Crystal record: SiBiSe3 (R-3)

The starting structure is a guess, made by putting other elements into another crystal's structure, and relaxing or resizing it with learned potentials.

We optimised the atoms and lattice with plane-wave HSE06+D3 in VASP, keeping the symmetry. We then ran G0W0@HSE06 (VASP) on the result.

Computing times, on virtual CPUs of a shared Intel Xeon server
Method | k-points | One run
HSE06+D3 (VASP) | 3×3×3 | not given
r2SCAN+D3(BJ) (VASP) | 4×4×4 | not given
r2SCAN+D3(BJ) (GPAW) | 4×4×4 | 6.7 min on 4 CPUs
B1WC (VASP) | 3×3×3 | not given
G0W0@HSE06 (VASP) | 2×2×2 | not given
evGW@r2SCAN (VASP) | 2×2×2 | not given
One run is the wall time to compute the 10-atom cell from scratch, at fixed geometry with those k-points, plus any analysis of its bands, orbitals and charges, which differs between methods. Semilocal runs correct the energies, forces and stresses of HSE06+D3 (VASP) for a coarse k-mesh, and a single run's time leaves them out.

The G0W0@HSE06 gap is rough, as its basis and k-mesh aren't fully converged. Spin-orbit coupling is left out of the properties listed below, though the crystal holds Bi. HSE06+D3 (VASP): In tests on layered crystals, this functional mostly had a layer's own lattice within 1%, but put the layers 2 to 3% too far apart.

The crystal is trigonal (R-3). Its primitive cell in POSCAR format:
SiBiSe3
1.0
3.3944 1.9597 6.9979
-3.3944 1.9597 6.9979
0 -3.9195 6.9979
Si Se Bi
2 6 2
Direct
0.5544 0.5544 0.5544
0.4456 0.4456 0.4456
0.7318 0.093 0.4105
0.2682 0.907 0.5895
0.093 0.4105 0.7318
0.907 0.5895 0.2682
0.4105 0.7318 0.093
0.5895 0.2682 0.907
0.8331 0.8331 0.8331
0.1669 0.1669 0.1669

Property | Method and value
Band gap (eV) | HSE06+D3 gives 1.47, G0W0@HSE06 gives 1.73
Volume per atom (Å³) | HSE06+D3 gives 27.93

In HSE06+D3 the gap is direct. In Quantum ESPRESSO, rev-vdW-DF2 gives a band gap of 0.67 eV (while in VASP it gives 0.58 eV). evGW@r2SCAN tends to overestimate gaps. The self-consistent evGW@r2SCAN in the program VASP gives a band gap of 1.75 eV. LDA in the program GPAW disagrees on the band gap, giving 0.38 eV. Rev-vdW-DF2 in the program VASP disagrees on the band gap, giving 0.58 eV.

At 0 K, the machine-learned potential PET-OMAD-S+D3(BJ) finds no imaginary vibration in a supercell of 80 atoms.